Relaxed structures: Pnma SrHfO3(001) on I-42d CuInSe2(110)

2 cells of SrHfO3(001) on 2 of CuInSe2(110), with [010] along [1-10]; the film is strained by +0.5% and +0.4% in the plane and −0.4% along its normal. The learned potential PET-MAD placed the film on the substrate, for up to three pairs of terminations. DFT then relaxed up to 6 Å on each side of the interface, with the rest of the substrate held and the rest of the film rigid, and the same atoms of each slab alone.

The interface (22 Cu, 28 Hf, 22 In, 84 O, 44 Se and 28 Sr atoms), relaxed in r2SCAN+rVV10:
228
Lattice="4.7131 6.689 0 -9.4933 6.689 0 0 0 56" pbc="T T F"
Se -6.941 7.616 7.365
Se 0.162 7.616 7.365
Se -2.388 4.078 7.532
Se -4.778 10.767 7.532
In -9.012 6.515 8.236
In -1.908 6.515 8.236
Cu -6.826 9.763 8.253
Cu 0.277 9.763 8.253
Cu -6.184 6.815 9.474
Cu 0.919 6.815 9.474
Se -5.91 4.343 9.577
Se 1.193 4.343 9.577
In -1.187 3.265 9.679
In -3.577 9.954 9.679
Se -3.761 7.378 9.809
Se 3.342 7.378 9.809
Se -7.209 7.451 11.578
Se -0.106 7.451 11.578
In -4.744 3.377 11.701
In 2.359 3.377 11.701
Cu -2.399 6.683 11.685
Cu 4.705 6.683 11.685
Se -2.302 4.273 11.835
Se -4.692 10.962 11.835
Se -1.115 0.937 13.626
Se -3.506 7.626 13.626
Cu -1.195 3.345 13.749
In -5.942 6.689 13.749
In 1.161 6.689 13.749
Cu -3.585 10.034 13.749
Se 1.099 4.08 13.873
Se -1.291 10.769 13.873
Se -2.453 4.08 15.671
Se -4.843 10.769 15.671
In 0 0 15.795
Cu -4.747 3.344 15.795
Cu 2.357 3.344 15.795
In -2.39 6.689 15.795
Se -7.057 7.626 15.918
Se 0.046 7.626 15.918
Se -5.862 4.282 17.717
Se 1.241 4.282 17.717
In -1.195 3.345 17.841
Cu -5.942 6.689 17.841
Cu 1.161 6.689 17.841
In -3.585 10.034 17.841
Se -3.648 7.424 17.964
Se 3.455 7.424 17.964
Se -7.199 7.424 19.763
Se -0.096 7.424 19.763
Cu 0 0 19.886
In -4.747 3.344 19.886
In 2.357 3.344 19.886
Cu -2.39 6.689 19.886
Se -2.31 4.282 20.01
Se -4.701 10.971 20.01
Se -1.115 0.937 21.808
Se -3.506 7.626 21.808
Cu -1.195 3.345 21.932
In -5.942 6.689 21.932
In 1.161 6.689 21.932
Cu -3.585 10.034 21.932
Se 1.099 4.08 22.056
Se -1.291 10.769 22.056
Se -2.447 4.063 23.838
Se -4.887 10.756 23.815
Cu -4.724 3.338 23.958
Cu 2.313 3.368 24.009
In -9.462 6.672 23.968
In -2.391 6.663 23.971
Se 0.028 7.642 24.084
Se -7.056 7.661 24.088
Se -5.906 4.317 25.807
Se 1.189 4.357 25.892
In -3.557 9.972 25.905
In -1.186 3.267 25.979
Cu -5.988 6.691 26.009
Cu 1.061 6.732 26.04
Se 3.417 7.363 26.121
Se -3.655 7.388 26.159
Cu -1.928 6.524 27.561
Cu 0.083 1.35 27.848
In 2.461 3.562 28.03
Se -2.485 4.238 27.983
Se -7.059 7.553 27.969
Se -4.564 11.013 28.041
Se 0.108 7.572 28.071
In -0.52 10.175 28.158
O -5.049 5.206 29.446
O 2.217 5.383 29.371
O -0.184 2.326 29.523
O -2.103 9.421 29.462
Sr -4.627 8.106 29.992
Sr -0.086 4.816 30.065
Sr 2.382 8.043 30.325
O -6.862 9.637 30.299
O -2.467 6.555 30.426
Sr -2.496 11.59 30.528
Hf -1.145 8.13 30.643
Hf -8.244 8.153 30.617
Hf -3.521 4.778 30.667
Hf -5.897 11.453 30.672
O -4.613 13.061 30.844
O 0.406 9.543 30.88
O 0.197 6.796 31.62
O -6.597 7.206 31.61
O -4.494 10.181 31.598
O -1.832 3.991 31.658
O 0.548 2.205 32.306
O 2.656 5.208 32.319
O -4.29 5.458 32.329
O -2.035 8.629 32.33
O 2.546 8.022 32.952
O -2.275 11.413 33.049
Hf -1.071 3.071 33.336
Hf 1.269 6.411 33.346
Sr -2.133 6.309 33.369
Hf -5.831 6.417 33.355
Sr -6.863 9.645 33.422
Hf -3.465 9.751 33.357
Sr -0.046 9.853 33.471
Sr -4.807 13.218 33.479
O -4.691 8.114 33.733
O 0.049 4.78 33.763
O -2.554 3.785 34.612
O -7.305 7.165 34.61
O 0.097 7.57 34.602
O -4.678 10.898 34.599
O -0.215 2.104 35.005
O -4.961 5.449 35.005
O 2.468 5.926 35.011
O -2.279 9.271 35.011
O -2.361 6.474 35.867
O -7.107 9.818 35.867
Sr 2.331 8.171 36.217
Sr -2.415 11.516 36.217
Hf -3.454 4.741 36.25
Sr 0.221 4.655 36.285
Sr -4.526 7.999 36.285
Hf -8.201 8.086 36.25
Hf -1.097 8.086 36.25
Hf -5.844 11.43 36.25
O 0.161 9.7 36.631
O -4.586 13.044 36.631
O -1.948 4.035 37.499
O 0.083 6.901 37.49
O -6.695 7.379 37.499
O -4.664 10.245 37.49
O 0.425 2.36 37.873
O 2.457 5.231 37.88
O -4.322 5.705 37.873
O -2.289 8.575 37.88
O 2.531 8.029 38.739
O -2.216 11.374 38.739
Hf -1.081 3.069 39.121
Sr -2.154 6.327 39.087
Hf -5.827 6.413 39.121
Hf 1.276 6.413 39.121
Sr -6.901 9.671 39.087
Hf -3.471 9.758 39.121
Sr -0.042 9.845 39.154
Sr -4.789 13.19 39.154
O 0.018 4.797 39.503
O -4.729 8.142 39.503
O -2.586 3.779 40.367
O -7.332 7.123 40.367
O 0.094 7.598 40.36
O -4.652 10.942 40.36
O -0.215 2.104 40.745
O -4.961 5.449 40.745
O 2.468 5.926 40.752
O -2.279 9.271 40.752
O -2.361 6.474 41.608
O -7.107 9.818 41.608
Hf -3.454 4.741 41.991
Sr 0.221 4.655 42.026
Sr -4.526 7.999 42.026
Hf -8.201 8.086 41.991
Hf -1.097 8.086 41.991
Sr 2.331 8.171 41.958
Hf -5.844 11.43 41.991
Sr -2.415 11.516 41.958
O 0.161 9.7 42.372
O -4.586 13.044 42.372
O -1.948 4.035 43.239
O 0.083 6.901 43.231
O -6.695 7.379 43.239
O -4.664 10.245 43.231
O 0.425 2.36 43.614
O 2.457 5.231 43.62
O -4.322 5.705 43.614
O -2.289 8.575 43.62
O 2.542 8.024 44.516
O -2.205 11.368 44.516
Sr -2.15 6.323 44.831
Sr -6.897 9.667 44.831
Hf -1.05 3.056 44.892
Hf -5.796 6.401 44.892
Hf 1.298 6.387 44.891
Hf -3.449 9.731 44.891
Sr -0.067 9.864 44.853
Sr -4.814 13.209 44.853
O -0.028 4.83 45.251
O -4.775 8.174 45.251
O -0.04 7.63 45.948
O -4.786 10.974 45.948
O -2.667 3.895 45.953
O -7.413 7.239 45.953
O -0.178 2.224 46.541
O -4.925 5.569 46.541
O 2.372 5.85 46.545
O -2.375 9.195 46.545
Hf -3.284 4.569 47.678
O -2.411 6.51 47.678
Hf -8.031 7.914 47.678
Hf -0.878 7.986 47.675
O -7.158 9.854 47.678
Hf -5.625 11.331 47.675
Sr 0.222 4.658 47.787
Sr -4.524 8.002 47.787
Sr 2.56 8.014 47.932
Sr -2.186 11.358 47.932
O -0.083 9.874 48.082
O -4.829 13.219 48.082
O -1.868 3.684 48.639
O -6.614 7.029 48.639
O 0.433 6.952 48.638
O -4.313 10.297 48.638

The strained slab of Pnma SrHfO3(001) alone (28 Hf, 84 O and 28 Sr atoms), relaxed in r2SCAN+rVV10:
140
Lattice="4.7131 6.689 0 -9.4933 6.689 0 0 0 33.6" pbc="T T F"
O -0.263 2.433 7.279
O -5.01 5.778 7.279
O 2.147 5.854 7.28
O -2.599 9.199 7.281
O -2.098 6.286 7.844
O -6.845 9.631 7.844
Sr 0.005 4.804 7.962
Sr -4.741 8.148 7.962
Sr 2.345 8.16 8.136
Sr -2.401 11.504 8.136
Hf -3.603 4.897 8.253
Hf -8.35 8.242 8.253
Hf -1.296 8.17 8.255
O 0.221 9.656 8.257
Hf -6.043 11.515 8.254
O -4.525 13.001 8.257
O -1.966 3.9 9.37
O 0.193 6.964 9.37
O -6.713 7.244 9.37
O -4.554 10.309 9.37
O 0.522 2.228 9.971
O 2.606 5.184 9.974
O -4.224 5.572 9.971
O -2.14 8.529 9.974
O 2.591 7.986 10.661
O -2.156 11.331 10.661
Hf -1.097 3.069 11.032
Hf -5.844 6.413 11.032
Hf 1.267 6.426 11.033
Hf -3.48 9.771 11.033
Sr -2.108 6.293 11.074
Sr -6.855 9.638 11.074
Sr -0.036 9.839 11.099
Sr -4.782 13.183 11.098
O 0.024 4.79 11.4
O -4.723 8.135 11.4
O -2.572 3.765 12.3
O -7.319 7.11 12.3
O 0.111 7.583 12.295
O -4.636 10.927 12.295
O -0.211 2.099 12.684
O -4.958 5.443 12.684
O 2.471 5.921 12.691
O -2.275 9.265 12.691
O -2.357 6.468 13.547
O -7.104 9.813 13.547
Hf -3.451 4.736 13.93
Hf -8.198 8.08 13.93
Hf -1.094 8.08 13.93
Sr 2.335 8.166 13.897
Hf -5.84 11.425 13.93
Sr -2.412 11.51 13.897
Sr 0.225 4.649 13.965
Sr -4.522 7.994 13.965
O 0.164 9.694 14.311
O -4.582 13.039 14.311
O -1.945 4.029 15.178
O 0.086 6.895 15.17
O -6.691 7.374 15.178
O -4.661 10.24 15.17
O 0.428 2.355 15.553
O 2.461 5.225 15.559
O -4.319 5.699 15.553
O -2.286 8.57 15.559
O 2.534 8.024 16.419
O -2.212 11.368 16.419
Hf -1.077 3.063 16.801
Sr -2.151 6.321 16.766
Hf -5.824 6.407 16.801
Hf 1.279 6.408 16.801
Sr -6.897 9.666 16.766
Hf -3.467 9.752 16.801
Sr -0.039 9.84 16.834
Sr -4.785 13.184 16.834
O 0.022 4.792 17.183
O -4.725 8.136 17.183
O -2.582 3.773 18.047
O -7.329 7.118 18.047
O 0.098 7.592 18.039
O -4.649 10.937 18.039
O -0.211 2.099 18.425
O -4.958 5.443 18.425
O 2.471 5.921 18.432
O -2.275 9.265 18.432
O -2.357 6.468 19.288
O -7.104 9.813 19.288
Sr 2.335 8.166 19.638
Sr -2.412 11.51 19.638
Sr 0.225 4.649 19.705
Hf -3.451 4.736 19.671
Sr -4.522 7.994 19.705
Hf -8.198 8.08 19.671
Hf -1.094 8.08 19.671
Hf -5.84 11.425 19.671
O 0.164 9.694 20.052
O -4.582 13.039 20.052
O -1.945 4.029 20.919
O 0.086 6.895 20.911
O -6.691 7.374 20.919
O -4.661 10.24 20.911
O 0.428 2.355 21.294
O 2.461 5.225 21.3
O -4.319 5.699 21.294
O -2.286 8.57 21.3
O 2.545 8.018 22.196
O -2.202 11.363 22.196
Sr -2.147 6.317 22.511
Sr -6.894 9.661 22.511
Sr -0.064 9.859 22.532
Sr -4.811 13.203 22.532
Hf -1.046 3.05 22.571
Hf -5.793 6.395 22.571
Hf 1.301 6.381 22.57
Hf -3.445 9.726 22.57
O -0.025 4.824 22.931
O -4.771 8.169 22.931
O -2.663 3.889 23.632
O -7.41 7.234 23.632
O -0.036 7.624 23.627
O -4.783 10.969 23.627
O -0.175 2.219 24.221
O -4.922 5.563 24.221
O 2.375 5.845 24.225
O -2.371 9.189 24.225
Hf -3.281 4.564 25.358
O -2.408 6.504 25.357
Hf -8.028 7.908 25.358
Hf -0.875 7.981 25.355
O -7.154 9.849 25.357
Hf -5.622 11.325 25.355
Sr 0.226 4.652 25.466
Sr -4.521 7.997 25.466
Sr 2.564 8.008 25.612
Sr -2.183 11.353 25.612
O -0.079 9.868 25.761
O -4.826 13.213 25.761
O -1.864 3.678 26.318
O 0.437 6.947 26.317
O -6.611 7.023 26.318
O -4.31 10.291 26.317

The interface (22 Cu, 28 Hf, 22 In, 84 O, 44 Se and 28 Sr atoms), relaxed in r2SCAN+rVV10:
228
Lattice="4.7131 6.689 0 -9.4933 6.689 0 0 0 56" pbc="T T F"
Se -6.941 7.616 7.062
Se 0.162 7.616 7.062
Se -2.388 4.078 7.229
Se -4.778 10.767 7.229
In -9.012 6.515 7.933
In -1.908 6.515 7.933
Cu -6.826 9.763 7.95
Cu 0.277 9.763 7.95
Cu -6.184 6.815 9.171
Cu 0.919 6.815 9.171
Se -5.91 4.343 9.274
Se 1.193 4.343 9.274
In -1.187 3.265 9.376
In -3.577 9.954 9.376
Se -3.761 7.378 9.506
Se 3.342 7.378 9.506
Se -7.209 7.451 11.275
Se -0.106 7.451 11.275
In -4.744 3.377 11.398
In 2.359 3.377 11.398
Cu -2.399 6.683 11.382
Cu 4.705 6.683 11.382
Se -2.302 4.273 11.532
Se -4.692 10.962 11.532
Se -1.115 0.937 13.323
Se -3.506 7.626 13.323
Cu -1.195 3.345 13.446
In -5.942 6.689 13.446
In 1.161 6.689 13.446
Cu -3.585 10.034 13.446
Se 1.099 4.08 13.57
Se -1.291 10.769 13.57
Se -2.453 4.08 15.368
Se -4.843 10.769 15.368
In 0 0 15.492
Cu -4.747 3.344 15.492
Cu 2.357 3.344 15.492
In -2.39 6.689 15.492
Se -7.057 7.626 15.616
Se 0.046 7.626 15.616
Se -5.862 4.282 17.414
Se 1.241 4.282 17.414
In -1.195 3.345 17.538
Cu -5.942 6.689 17.538
Cu 1.161 6.689 17.538
In -3.585 10.034 17.538
Se -3.648 7.424 17.661
Se 3.455 7.424 17.661
Se -7.199 7.424 19.46
Se -0.096 7.424 19.46
Cu 0 0 19.583
In -4.747 3.344 19.583
In 2.357 3.344 19.583
Cu -2.39 6.689 19.583
Se -2.31 4.282 19.707
Se -4.701 10.971 19.707
Se -1.115 0.937 21.506
Se -3.506 7.626 21.506
Cu -1.195 3.345 21.629
In -5.942 6.689 21.629
In 1.161 6.689 21.629
Cu -3.585 10.034 21.629
Se 1.099 4.08 21.753
Se -1.291 10.769 21.753
Se -2.444 4.087 23.545
Se -4.859 10.78 23.5
Cu 0.012 9.963 23.61
Cu 2.338 3.376 23.7
In -2.403 6.685 23.669
In 4.691 6.702 23.714
Se -7.068 7.648 23.791
Se 0.038 7.58 23.827
Se -5.803 4.281 25.501
In -1.072 3.362 25.647
In -3.524 10.037 25.605
Se 1.322 4.266 25.682
Cu -5.997 6.671 25.701
Cu 1.027 6.654 25.842
Se 3.309 7.493 25.803
Se -3.671 7.431 25.861
Cu -1.966 6.616 27.266
In -4.662 3.342 27.597
Se -4.735 11.149 27.551
Cu -0.111 0.203 27.659
Se -7.233 7.112 27.685
In -6.916 9.69 27.722
Se -2.206 4.302 27.876
Se 0.104 7.453 27.944
O 1.402 3.912 29.301
O -5.261 3.949 29.518
O -0.683 0.564 29.564
O -5.904 9.147 29.639
Sr -5.761 11.552 30.409
Sr -8.058 8.178 30.485
O -3.043 9.71 30.454
Hf -6.675 4.778 30.666
Hf 0.376 4.779 30.699
Sr -0.945 8.29 30.736
Hf -4.553 8.363 30.732
Hf -1.958 1.403 30.755
Sr -3.234 4.777 30.775
O 1.531 6.465 30.868
O -0.949 3.207 31.015
O -5.499 6.498 30.954
O -1.084 5.946 31.674
O 1.135 9.139 31.722
O -3.6 12.33 31.692
O -5.327 9.409 32.181
O 1.428 4.143 32.276
O -3.224 7.581 32.251
O -1.173 10.721 32.33
O 3.598 7.444 32.421
O -7.898 8.148 33.141
O -3.252 4.858 33.251
Hf -4.334 3.141 33.525
Sr -5.421 6.432 33.532
Hf -9.078 6.477 33.47
Hf -2.007 6.476 33.473
Sr 1.517 6.472 33.498
Sr -3.263 9.88 33.49
Sr -0.663 3.033 33.557
Hf -6.749 9.817 33.554
O -0.757 8.118 33.785
O -5.628 11.565 33.87
O -2.861 2.385 34.73
O -0.755 5.331 34.711
O -7.614 5.702 34.707
O -5.608 8.67 34.835
O -0.462 0.753 35.144
O 1.554 3.63 35.137
O -5.209 4.098 35.144
O -3.192 6.974 35.137
O 1.645 6.424 36
O -3.102 9.768 36
Hf -1.976 1.467 36.383
Sr -3.049 4.724 36.35
Hf -6.722 4.811 36.383
Hf 0.381 4.811 36.383
Sr -7.795 8.069 36.35
Hf -4.366 8.155 36.383
Sr -0.937 8.243 36.418
Sr -5.684 11.587 36.418
O -0.879 3.195 36.764
O -5.626 6.539 36.764
O -0.791 5.992 37.632
O 1.224 8.868 37.623
O -5.538 9.336 37.632
O -3.522 12.213 37.623
O 1.58 4.318 38.006
O 3.6 7.198 38.013
O -3.166 7.663 38.006
O -1.147 10.543 38.013
O -3.25 4.864 38.872
O -7.997 8.209 38.872
Sr 1.437 6.569 39.219
Sr -3.31 9.914 39.219
Hf -4.349 3.139 39.254
Sr -0.674 3.053 39.287
Sr -5.42 6.397 39.287
Hf -9.096 6.483 39.254
Hf -1.993 6.483 39.254
Hf -6.739 9.828 39.254
O -0.734 8.1 39.636
O -5.481 11.444 39.636
O -2.836 2.425 40.493
O -0.818 5.305 40.5
O -7.583 5.769 40.493
O -5.564 8.649 40.5
O -0.462 0.753 40.885
O 1.554 3.63 40.878
O -5.209 4.098 40.885
O -3.192 6.974 40.878
O 1.645 6.424 41.741
O -3.102 9.768 41.741
Hf -1.976 1.467 42.124
Sr -3.049 4.724 42.091
Hf -6.722 4.811 42.124
Hf 0.381 4.811 42.124
Sr -7.795 8.069 42.091
Hf -4.366 8.155 42.124
Sr -0.937 8.243 42.159
Sr -5.684 11.587 42.159
O -0.879 3.195 42.505
O -5.626 6.539 42.505
O -0.791 5.992 43.372
O 1.224 8.868 43.364
O -5.538 9.336 43.372
O -3.522 12.213 43.364
O 1.58 4.318 43.747
O -3.166 7.663 43.747
O 3.6 7.198 43.753
O -1.147 10.543 43.753
O -3.163 4.795 44.625
O -7.91 8.139 44.625
Sr -0.727 3.128 44.999
Hf -4.386 3.161 45.017
Hf -9.132 6.505 45.017
Sr -5.474 6.473 44.999
Hf -1.975 6.47 45.005
Sr 1.46 6.539 45.009
Hf -6.721 9.815 45.005
Sr -3.287 9.883 45.009
O -0.781 8.13 45.365
O -5.528 11.475 45.365
O -2.801 2.257 46.084
O -7.548 5.601 46.084
O 1.294 3.706 46.321
O -3.452 7.05 46.321
O -0.926 5.521 46.512
O -5.673 8.865 46.512
O -0.438 0.677 46.727
O -5.184 4.022 46.727
O 1.644 6.42 47.726
O -3.102 9.765 47.726
Hf -2.133 1.619 47.808
Hf -6.88 4.964 47.808
Hf 0.603 4.587 47.894
Hf -4.143 7.932 47.894
Sr -0.827 8.194 47.906
Sr -5.574 11.539 47.906
Sr -3.081 4.789 47.999
Sr -7.827 8.134 47.999
O -0.868 3.199 48.204
O -5.615 6.544 48.204
O 1.16 9.154 48.812
O -3.587 12.498 48.812
O 1.997 3.728 48.93
O -2.749 7.072 48.93

The strained slab of Pnma SrHfO3(001) alone (28 Hf, 84 O and 28 Sr atoms), relaxed in r2SCAN+rVV10:
140
Lattice="4.7131 6.689 0 -9.4933 6.689 0 0 0 33.6" pbc="T T F"
O -1.212 5.872 7.15
O -5.959 9.216 7.149
O -0.415 0.462 7.208
O -5.162 3.808 7.207
O 1.62 6.417 7.868
O -3.125 9.761 7.866
Sr -0.894 8.173 8.035
Sr -5.641 11.515 8.036
Sr -3.169 4.781 8.146
Sr -7.916 8.127 8.145
Hf -1.817 1.31 8.22
Hf -6.564 4.655 8.221
Hf 0.177 5.002 8.169
Hf -4.569 8.347 8.169
O -0.853 3.172 8.31
O -5.601 6.518 8.313
O 1.205 8.942 9.298
O -3.542 12.284 9.3
O 1.733 4.036 9.479
O -3.013 7.382 9.48
O -0.504 5.795 9.791
O -5.25 9.145 9.79
O 3.576 7.358 9.934
O -1.171 10.701 9.934
O -3.197 4.814 10.679
O -7.942 8.158 10.679
Hf -4.314 3.109 11.018
Sr -0.7 3.089 11.034
Sr -5.447 6.432 11.035
Hf -9.061 6.453 11.018
Hf -2.001 6.472 11.043
Sr 1.521 6.511 11.042
Hf -6.747 9.817 11.042
Sr -3.225 9.855 11.042
O -0.828 8.157 11.384
O -5.577 11.503 11.384
O -2.845 2.362 12.24
O -7.592 5.706 12.24
O -0.881 5.294 12.374
O -5.626 8.639 12.373
O -0.46 0.741 12.667
O 1.557 3.618 12.66
O -5.206 4.086 12.667
O -3.19 6.962 12.66
O 1.647 6.412 13.523
O -3.099 9.756 13.523
Hf -1.973 1.455 13.906
Sr -3.046 4.712 13.873
Hf -6.72 4.8 13.906
Hf 0.383 4.799 13.906
Sr -7.793 8.057 13.873
Hf -4.363 8.144 13.906
Sr -0.935 8.231 13.941
Sr -5.681 11.575 13.941
O -0.877 3.183 14.287
O -5.623 6.527 14.287
O 1.227 8.856 15.146
O -3.52 12.201 15.146
O -0.789 5.98 15.154
O -5.535 9.324 15.154
O 1.583 4.306 15.529
O 3.602 7.186 15.535
O -3.164 7.651 15.529
O -1.145 10.531 15.535
O -3.247 4.853 16.395
O -7.994 8.197 16.395
Sr 1.439 6.557 16.742
Sr -3.308 9.902 16.742
Sr -0.671 3.041 16.81
Hf -4.346 3.127 16.777
Sr -5.418 6.385 16.81
Hf -9.093 6.471 16.777
Hf -1.99 6.471 16.777
Hf -6.737 9.816 16.777
O -0.732 8.088 17.159
O -5.479 11.432 17.159
O -2.834 2.413 18.015
O -0.815 5.293 18.023
O -7.58 5.757 18.015
O -5.562 8.638 18.023
O -0.46 0.741 18.408
O 1.557 3.618 18.401
O -5.206 4.086 18.408
O -3.19 6.962 18.401
O 1.647 6.412 19.264
O -3.099 9.756 19.264
Hf -1.973 1.455 19.647
Sr -3.046 4.712 19.614
Hf -6.72 4.8 19.647
Hf 0.383 4.799 19.647
Sr -7.793 8.057 19.614
Hf -4.363 8.144 19.647
Sr -0.935 8.231 19.681
Sr -5.681 11.575 19.681
O -0.877 3.183 20.028
O -5.623 6.527 20.028
O -0.789 5.98 20.895
O 1.227 8.856 20.887
O -5.535 9.324 20.895
O -3.52 12.201 20.887
O 1.583 4.306 21.27
O 3.602 7.186 21.276
O -3.164 7.651 21.27
O -1.145 10.531 21.276
O -3.161 4.783 22.148
O -7.907 8.128 22.148
Hf -4.383 3.149 22.54
Sr -0.725 3.116 22.522
Hf -9.13 6.494 22.54
Sr -5.471 6.461 22.522
Hf -1.972 6.458 22.528
Sr 1.462 6.527 22.532
Hf -6.719 9.803 22.528
Sr -3.284 9.871 22.532
O -0.779 8.118 22.888
O -5.525 11.463 22.888
O -2.799 2.245 23.607
O -7.546 5.589 23.607
O 1.297 3.694 23.844
O -3.45 7.038 23.844
O -0.924 5.509 24.035
O -5.67 8.854 24.035
O -0.435 0.665 24.249
O -5.182 4.01 24.249
O 1.647 6.408 25.249
O -3.1 9.753 25.249
Hf -2.131 1.607 25.331
Hf -6.878 4.952 25.331
Hf 0.606 4.575 25.417
Hf -4.141 7.92 25.417
Sr -0.825 8.182 25.429
Sr -5.571 11.527 25.429
Sr -3.078 4.777 25.522
Sr -7.825 8.122 25.522
O -0.866 3.188 25.727
O -5.613 6.532 25.727
O 1.162 9.142 26.334
O -3.584 12.486 26.334
O 2 3.716 26.453
O -2.747 7.061 26.453
